Relaxed structures: Pnma BaCO3(001) on Fm-3m ZrO2(111)

2 cells of BaCO3(001) on 6 of ZrO2(111), with [100] along [1-21]; the film is strained by +1.2% and −0.8% in the plane and −0.5% along its normal. The learned potential PET-MAD placed the film on the substrate, for up to three pairs of terminations. DFT then relaxed up to 6 Å on each side of the interface, with the rest of the substrate held and the rest of the film rigid, and the same atoms of each slab alone.

The interface (20 Ba, 20 C, 144 O and 42 Zr atoms), relaxed in r2SCAN+rVV10:
226
Lattice="0 6.2226 0 -10.7778 0 0 0 0 56" pbc="T T F"
O -10.775 2.074 6.912
O -7.182 2.074 6.912
O -3.59 2.074 6.912
O -8.979 5.186 6.912
O -5.386 5.186 6.912
O -1.793 5.186 6.912
Zr -8.983 3.103 7.707
Zr -5.391 3.103 7.707
Zr -1.798 3.103 7.707
Zr -7.187 6.214 7.707
Zr -3.594 6.214 7.707
Zr -0.002 6.214 7.707
O -8.979 1.035 8.446
O -5.387 1.035 8.446
O -1.794 1.035 8.446
O -10.776 4.146 8.446
O -7.183 4.146 8.446
O -3.591 4.146 8.446
O -8.981 3.109 9.854
O -5.388 3.109 9.854
O -1.796 3.109 9.854
O -7.184 6.221 9.854
O -3.592 6.221 9.854
O 0.001 6.221 9.854
Zr -8.986 1.035 10.6
Zr -5.393 1.035 10.6
Zr -1.801 1.035 10.6
Zr -7.19 4.146 10.6
Zr -3.597 4.146 10.6
Zr -0.004 4.146 10.6
O -7.184 2.072 11.329
O -3.592 2.072 11.329
O 0.001 2.072 11.329
O -8.981 5.184 11.329
O -5.388 5.184 11.329
O -1.796 5.184 11.329
O -8.982 1.037 12.798
O -5.389 1.037 12.798
O -1.796 1.037 12.798
O -7.185 4.148 12.798
O -3.593 4.148 12.798
O 0 4.148 12.798
Zr -7.185 2.074 13.532
Zr -3.593 2.074 13.532
Zr 0 2.074 13.532
Zr -8.982 5.186 13.532
Zr -5.389 5.186 13.532
Zr -1.796 5.186 13.532
O -7.185 0 14.265
O -3.593 0 14.265
O 0 0 14.265
O -8.982 3.111 14.265
O -5.389 3.111 14.265
O -1.796 3.111 14.265
O -7.185 2.074 15.732
O -3.593 2.074 15.732
O 0 2.074 15.732
O -8.982 5.186 15.732
O -5.389 5.186 15.732
O -1.796 5.186 15.732
Zr -7.185 0 16.465
Zr -3.593 0 16.465
Zr 0 0 16.465
Zr -8.982 3.111 16.465
Zr -5.389 3.111 16.465
Zr -1.796 3.111 16.465
O -8.982 1.037 17.198
O -5.389 1.037 17.198
O -1.796 1.037 17.198
O -7.185 4.148 17.198
O -3.593 4.148 17.198
O 0 4.148 17.198
O -7.185 0 18.665
O -3.593 0 18.665
O 0 0 18.665
O -8.982 3.111 18.665
O -5.389 3.111 18.665
O -1.796 3.111 18.665
Zr -8.982 1.037 19.398
Zr -5.389 1.037 19.398
Zr -1.796 1.037 19.398
Zr -7.185 4.148 19.398
Zr -3.593 4.148 19.398
Zr 0 4.148 19.398
O -7.185 2.074 20.132
O -3.593 2.074 20.132
O 0 2.074 20.132
O -8.982 5.186 20.132
O -5.389 5.186 20.132
O -1.796 5.186 20.132
O -8.977 1.001 21.573
O -5.388 0.995 21.577
O -1.8 0.988 21.58
O -3.593 4.21 21.634
O 0 4.204 21.64
O -7.184 4.19 21.656
Zr -7.187 2.098 22.344
Zr -8.996 5.205 22.331
Zr -5.361 5.207 22.343
Zr -1.808 5.211 22.326
Zr -3.593 2.046 22.358
Zr -10.774 2.072 22.353
O -5.357 3.032 23.045
O -1.806 3.045 23.019
O -10.76 0.089 23.139
O -7.187 0.089 23.123
O -9.001 3.031 23.052
O -3.607 0.079 23.168
O -8.986 5.09 24.443
O -1.785 5.113 24.409
O -7.174 2.248 24.537
O -5.393 5.084 24.453
O -3.568 2.171 24.592
O -0.031 2.193 24.573
Zr -7.194 0.007 25.192
Zr -8.991 3.127 25.246
Zr -5.366 3.119 25.215
Zr -1.801 3.192 25.17
Zr -10.759 0.004 25.273
Zr -3.603 6.213 25.372
O -8.952 1.011 25.87
O -5.435 0.975 25.923
O -1.777 0.847 26.055
O -7.189 4.294 26.111
O -3.523 4.262 26.081
O -0.065 4.278 26.096
O -4.154 6.037 28.42
O -9.579 5.967 28.481
Ba -1.478 5.036 28.552
Ba -6.877 5.027 28.689
O -10.703 3.027 29.23
O -8.457 3.015 29.181
O -5.281 3.041 29.166
O -3.032 3.051 29.221
C -9.596 6.136 29.743
C -4.139 6.183 29.69
C -9.57 3.026 29.829
C -4.168 3.045 29.817
O -5.248 0.013 30.37
O -10.715 6.174 30.4
O -8.487 6.203 30.423
O -3.025 6.213 30.353
O -9.54 3.017 31.131
O -4.203 3.033 31.119
Ba -6.87 2.017 31.286
Ba -1.476 2.026 31.282
Ba -9.57 5.185 32.785
Ba -4.164 5.195 32.766
O -6.869 4.206 32.901
O -1.481 4.208 32.902
O -7.97 1.034 33.658
O -5.76 1.031 33.661
O -2.581 1.034 33.658
O -0.371 1.031 33.661
C -6.867 4.147 34.188
C -1.478 4.147 34.188
C -6.866 1.036 34.32
C -1.477 1.036 34.32
O -5.76 4.141 34.844
O -0.371 4.141 34.844
O -7.97 4.147 34.851
O -2.581 4.147 34.851
O -6.868 1.09 35.612
O -1.479 1.09 35.612
Ba -9.559 2.095 35.717
Ba -4.171 2.095 35.717
Ba -6.865 5.143 37.227
Ba -1.476 5.143 37.227
O -9.564 6.149 37.331
O -4.175 6.149 37.331
O -10.665 3.087 38.093
O -8.456 3.104 38.098
O -5.276 3.087 38.093
O -3.067 3.104 38.098
C -9.561 6.203 38.623
C -4.172 6.203 38.623
C -9.562 3.091 38.756
C -4.173 3.091 38.756
O -10.665 6.199 39.286
O -8.455 6.214 39.28
O -5.276 6.199 39.286
O -3.066 6.214 39.28
O -9.564 3.037 40.047
O -4.175 3.037 40.047
Ba -6.866 2.032 40.152
Ba -1.477 2.032 40.152
Ba -9.56 5.207 41.662
Ba -4.171 5.207 41.662
O -6.87 4.201 41.768
O -1.481 4.201 41.768
O -7.97 1.034 42.53
O -5.76 1.031 42.532
O -2.581 1.034 42.53
O -0.371 1.031 42.532
C -6.867 4.147 43.059
C -1.478 4.147 43.059
C -6.866 1.036 43.192
C -1.477 1.036 43.192
O -7.97 4.147 43.723
O -5.76 4.141 43.716
O -2.581 4.147 43.723
O -0.371 4.141 43.716
O -6.868 1.099 44.477
O -1.479 1.099 44.477
Ba -9.559 2.083 44.608
Ba -4.17 2.083 44.608
Ba -6.865 5.125 46.081
Ba -1.476 5.125 46.081
O -9.563 6.081 46.179
O -4.174 6.081 46.179
O -10.673 3.075 47.047
O -5.284 3.075 47.047
O -8.443 3.083 47.053
O -3.054 3.083 47.053
C -9.562 6.195 47.474
C -4.173 6.195 47.474
C -9.559 3.022 47.715
C -4.17 3.022 47.715
O -10.684 0.017 48.099
O -8.437 0.024 48.093
O -5.295 0.017 48.099
O -3.048 0.024 48.093
Ba -6.864 1.937 48.855
Ba -1.475 1.937 48.855
O -9.562 2.844 48.975
O -4.173 2.844 48.975

The strained slab of Pnma BaCO3(001) alone (20 Ba, 20 C and 60 O atoms), relaxed in r2SCAN+rVV10:
100
Lattice="0 6.2226 0 -10.7778 0 0 0 0 33.6" pbc="T T F"
O -9.543 5.987 6.528
O -4.154 5.987 6.528
Ba -6.849 5.074 6.632
Ba -1.46 5.074 6.632
O -10.668 3.143 7.381
O -8.419 3.145 7.383
O -5.28 3.143 7.381
O -3.03 3.144 7.383
C -9.543 6.146 7.791
C -4.154 6.146 7.791
C -9.544 3.1 8.004
C -4.155 3.1 8.004
O -10.66 6.195 8.457
O -8.426 6.196 8.456
O -5.271 6.195 8.457
O -3.037 6.196 8.456
O -9.545 2.994 9.3
O -4.156 2.994 9.3
Ba -6.849 2.03 9.4
Ba -1.46 2.03 9.4
Ba -9.544 5.209 10.88
Ba -4.155 5.209 10.88
O -6.853 4.222 11.011
O -1.464 4.222 11.011
O -7.953 1.047 11.767
O -5.744 1.044 11.77
O -2.564 1.047 11.767
O -0.355 1.044 11.77
C -6.85 4.16 12.297
C -1.461 4.16 12.297
C -6.849 1.049 12.43
C -1.46 1.049 12.43
O -7.954 4.16 12.96
O -5.743 4.154 12.953
O -2.565 4.16 12.96
O -0.354 4.154 12.953
O -6.851 1.103 13.721
O -1.462 1.103 13.721
Ba -9.543 2.108 13.826
Ba -4.154 2.108 13.826
Ba -6.848 5.156 15.336
Ba -1.459 5.156 15.336
O -9.547 6.162 15.441
O -4.158 6.162 15.441
O -10.649 3.099 16.202
O -8.44 3.118 16.207
O -5.26 3.099 16.202
O -3.051 3.118 16.207
C -9.545 6.216 16.732
C -4.156 6.216 16.732
C -9.545 3.104 16.865
C -4.156 3.104 16.865
O -8.438 0.004 17.39
O -3.049 0.004 17.39
O -10.648 6.213 17.395
O -5.259 6.213 17.395
O -9.547 3.05 18.157
O -4.159 3.05 18.157
Ba -6.849 2.045 18.262
Ba -1.46 2.045 18.262
Ba -9.543 5.22 19.772
Ba -4.154 5.22 19.772
O -6.853 4.214 19.877
O -1.464 4.214 19.877
O -7.953 1.047 20.639
O -5.744 1.044 20.642
O -2.564 1.047 20.639
O -0.355 1.044 20.642
C -6.85 4.16 21.169
C -1.461 4.16 21.169
C -6.849 1.049 21.301
C -1.46 1.049 21.301
O -7.954 4.16 21.832
O -5.743 4.154 21.825
O -2.565 4.16 21.832
O -0.354 4.154 21.825
O -6.851 1.112 22.586
O -1.462 1.112 22.586
Ba -9.542 2.096 22.717
Ba -4.153 2.096 22.717
Ba -6.848 5.138 24.19
Ba -1.459 5.138 24.19
O -9.546 6.094 24.289
O -4.157 6.094 24.289
O -10.656 3.088 25.157
O -8.426 3.096 25.163
O -5.267 3.088 25.157
O -3.037 3.096 25.163
C -9.545 6.208 25.583
C -4.156 6.208 25.583
C -9.542 3.035 25.825
C -4.153 3.035 25.825
O -10.668 0.029 26.208
O -8.42 0.037 26.202
O -5.279 0.029 26.208
O -3.031 0.037 26.202
Ba -6.847 1.95 26.965
Ba -1.458 1.95 26.965
O -9.545 2.857 27.084
O -4.156 2.857 27.084
